Relaxed crystal structures

BeAl3SiN5 (P1), relaxed in r2SCAN:
{"group": "P1", "cell": {"a": 7.989, "b": 5.225, "c": 4.852, "alpha": 89.94, "beta": 90.04, "gamma": 109.16}, "sites": [["Be", "1a", 0, 0.833, 0], ["Al", "1a", 0.1958, 0.4222, 0.0005], ["Si", "1a", 0.4007, 0.023, 0.0016], ["Al", "1a", 0.6086, 0.6395, -0.0027], ["Al", "1a", 0.7988, 0.231, -0.0034], ["Al", "1a", -0.0068, 0.1524, 0.5021], ["Al", "1a", 0.1999, 0.7621, 0.497], ["Al", "1a", 0.4086, 0.362, 0.4959], ["Be", "1a", 0.6005, 0.9691, 0.5008], ["Si", "1a", 0.8027, 0.5668, 0.5003], ["N", "1a", 0.9905, 0.8129, 0.3703], ["N", "1a", 0.2019, 0.4223, 0.3874], ["N", "1a", 0.407, 0.0239, 0.3627], ["N", "1a", 0.6146, 0.6425, 0.3885], ["N", "1a", 0.7919, 0.2419, 0.3887], ["N", "1a", -0.0035, 0.148, 0.8876], ["N", "1a", 0.2072, 0.7759, 0.8882], ["N", "1a", 0.4044, 0.3465, 0.8885], ["N", "1a", 0.5882, 0.9656, 0.871], ["N", "1a", 0.8097, 0.5742, 0.8619]]}

MgAl3SiN5 (P1), relaxed in r2SCAN:
{"group": "P1", "cell": {"a": 8.25, "b": 5.391, "c": 4.99, "alpha": 89.96, "beta": 90, "gamma": 109.06}, "sites": [["Mg", "1a", 0, 0.833, 0.995], ["Al", "1a", 0.2016, 0.4299, 0.0046], ["Si", "1a", 0.4001, 0.0238, 0.0089], ["Al", "1a", 0.5968, 0.6216, 0.0051], ["Al", "1a", 0.7994, 0.2396, 0.0053], ["Al", "1a", 0.0012, 0.1739, 0.5095], ["Al", "1a", 0.1962, 0.7611, 0.5036], ["Al", "1a", 0.4001, 0.3558, 0.4997], ["Mg", "1a", 0.6001, 0.9651, 0.4961], ["Si", "1a", 0.799, 0.5616, 0.5084], ["N", "1a", 0.9858, 0.8214, 0.4203], ["N", "1a", 0.2052, 0.4338, 0.3847], ["N", "1a", 0.3809, 0.0279, 0.3572], ["N", "1a", 0.6095, 0.6012, 0.3832], ["N", "1a", 0.815, 0.2686, 0.383], ["N", "1a", -0.0006, 0.1944, 0.8824], ["N", "1a", 0.2278, 0.7725, 0.8802], ["N", "1a", 0.3984, 0.3367, 0.8864], ["N", "1a", 0.5905, 0.9628, 0.9227], ["N", "1a", 0.7824, 0.5501, 0.8575]]}
